Relaxed surfaces of CoTaO4 (P-421m)

Miller indices refer to the conventional cell with roughly a = 4.6 Å, c = 5.8 Å. A slab's termination, or an adsorbate's site, needn't be the most stable one. Unless it was free, the lattice is the bulk crystal's, which may come from another functional.

A (001) slab (4 Co, 16 O and 4 Ta atoms), relaxed in r2SCAN:
24
Lattice="4.5794 0 0 0 4.5794 0 0 0 25.1959" pbc="T T F"
O 1.281 1.009 7.48
O 3.299 3.57 7.48
Co 0 2.29 7.639
Ta 2.29 0 8.674
O 3.703 1.413 8.941
O 0.876 3.166 8.941
O 1.42 0.869 10.412
O 3.159 3.71 10.412
Ta 0 2.29 10.6
Co 2.29 0 11.864
O 3.621 1.332 11.897
O 0.958 3.248 11.897
O 1.332 0.958 13.299
Co 0 2.29 13.332
O 3.248 3.621 13.299
Ta 2.29 0 14.596
O 3.71 1.42 14.784
O 0.869 3.159 14.784
O 1.413 0.876 16.255
O 3.166 3.703 16.255
Ta 0 2.29 16.522
Co 2.29 0 17.557
O 3.57 1.281 17.715
O 1.009 3.299 17.715

A (110) slab (8 Co, 32 O and 8 Ta atoms), relaxed in r2SCAN:
48
Lattice="5.8346 0 0 0 6.4762 0 0 0 27.3062" pbc="T T F"
O 5.235 1.619 7.379
O 2.167 1.619 7.548
Ta 3.783 1.619 8.484
Co 0.712 1.619 8.736
O 0.731 3.558 8.693
O 3.677 3.665 8.658
O 3.677 6.049 8.658
O 0.731 6.157 8.693
Co 5.129 4.857 8.907
Ta 2.104 4.857 8.988
O 2.158 1.619 10.01
O 5.055 1.619 10.031
O 5.054 4.857 10.733
O 2.117 4.857 10.83
Ta 2.055 1.619 11.885
Co 5.132 1.619 11.92
O 0.703 0.275 11.993
O 3.672 0.371 12.046
O 3.672 2.867 12.046
O 0.703 2.963 11.993
Co 0.667 4.857 12.052
Ta 3.775 4.857 12.21
O 2.133 4.857 13.273
O 5.17 4.857 13.436
O 5.17 1.619 13.871
O 2.133 1.619 14.033
Ta 3.775 1.619 15.097
Co 0.667 1.619 15.254
O 0.703 3.513 15.313
O 3.672 3.609 15.261
O 3.672 6.105 15.261
O 0.703 6.201 15.313
Ta 2.055 4.857 15.421
Co 5.132 4.857 15.386
O 2.117 1.619 16.477
O 5.054 1.619 16.573
O 2.158 4.857 17.296
O 5.055 4.857 17.275
Ta 2.104 1.619 18.319
Co 5.129 1.619 18.399
O 0.731 0.32 18.613
O 3.677 0.427 18.649
O 3.677 2.811 18.649
O 0.731 2.919 18.613
Co 0.712 4.857 18.57
Ta 3.783 4.857 18.822
O 2.167 4.857 19.758
O 5.235 4.857 19.927

A (101) slab (6 Co, 24 O and 6 Ta atoms), relaxed in r2SCAN:
36
Lattice="4.5794 0 0 0 7.4171 0 0 0 25.1869" pbc="T T F"
O 3.674 0.953 7.457
O 0.761 4.116 7.723
Co 4.525 2.467 7.967
O 3.13 5.793 8.327
Ta 2.533 0.118 8.694
O 1.339 1.707 8.747
Ta 0.042 4.876 9.236
O 3.547 3.178 9.29
O 0.889 6.619 9.611
O 3.272 0.661 10.279
Co 2.264 2.32 10.341
O 1.385 3.998 10.494
O 3.725 5.534 11.057
Co 0.037 7.211 11.292
O 0.941 1.503 11.413
O 3.147 2.909 11.921
Ta 2.331 4.718 12.167
O 1.379 6.383 12.287
O 3.669 0.318 12.9
Ta 0.041 1.983 13.02
O 0.857 3.792 13.266
O 3.23 5.198 13.774
Co 2.326 6.907 13.894
O 1.435 1.167 14.13
O 3.675 2.703 14.693
Co 4.553 4.381 14.846
O 0.982 6.04 14.908
O 3.178 0.081 15.576
O 1.257 3.523 15.897
Ta 2.332 1.825 15.951
O 3.628 4.993 16.44
Ta 0.243 6.583 16.493
O 0.84 0.908 16.86
Co 2.236 4.234 17.22
O 3.051 2.585 17.464
O 1.384 5.748 17.73

A (100) slab (6 Co, 24 O and 6 Ta atoms), relaxed in r2SCAN:
36
Lattice="4.5794 0 0 0 5.8346 0 0 0 28.2519" pbc="T T F"
O 1.595 5.199 7.406
O 1.597 2.161 7.494
Ta 2.067 3.72 8.396
Co 2.306 0.723 8.489
O 3.274 2.203 9.225
O 3.314 5.092 9.226
O 0.99 0.735 9.762
O 0.852 3.706 9.837
Ta 4.511 2.032 10.709
Co 4.536 5.139 10.652
O 3.665 3.679 11.537
O 3.555 0.69 11.604
O 1.283 5.119 12.048
O 1.374 2.153 12.126
Co 2.252 0.683 12.987
Ta 2.243 3.777 12.976
O 3.151 2.145 13.833
O 3.226 5.111 13.914
O 0.936 0.723 14.338
O 0.861 3.689 14.419
Ta 4.533 2.058 15.276
Co 4.541 5.152 15.265
O 3.663 3.681 16.126
O 3.572 0.716 16.204
O 1.265 5.145 16.647
O 1.375 2.156 16.715
Ta 2.221 3.802 17.543
Co 2.246 0.695 17.6
O 3.142 2.128 18.415
O 3.28 5.099 18.49
O 1.025 0.743 19.026
O 0.984 3.632 19.027
Co 0.016 5.111 19.763
Ta 4.356 2.115 19.856
O 3.885 0.636 20.846
O 3.887 3.673 20.758
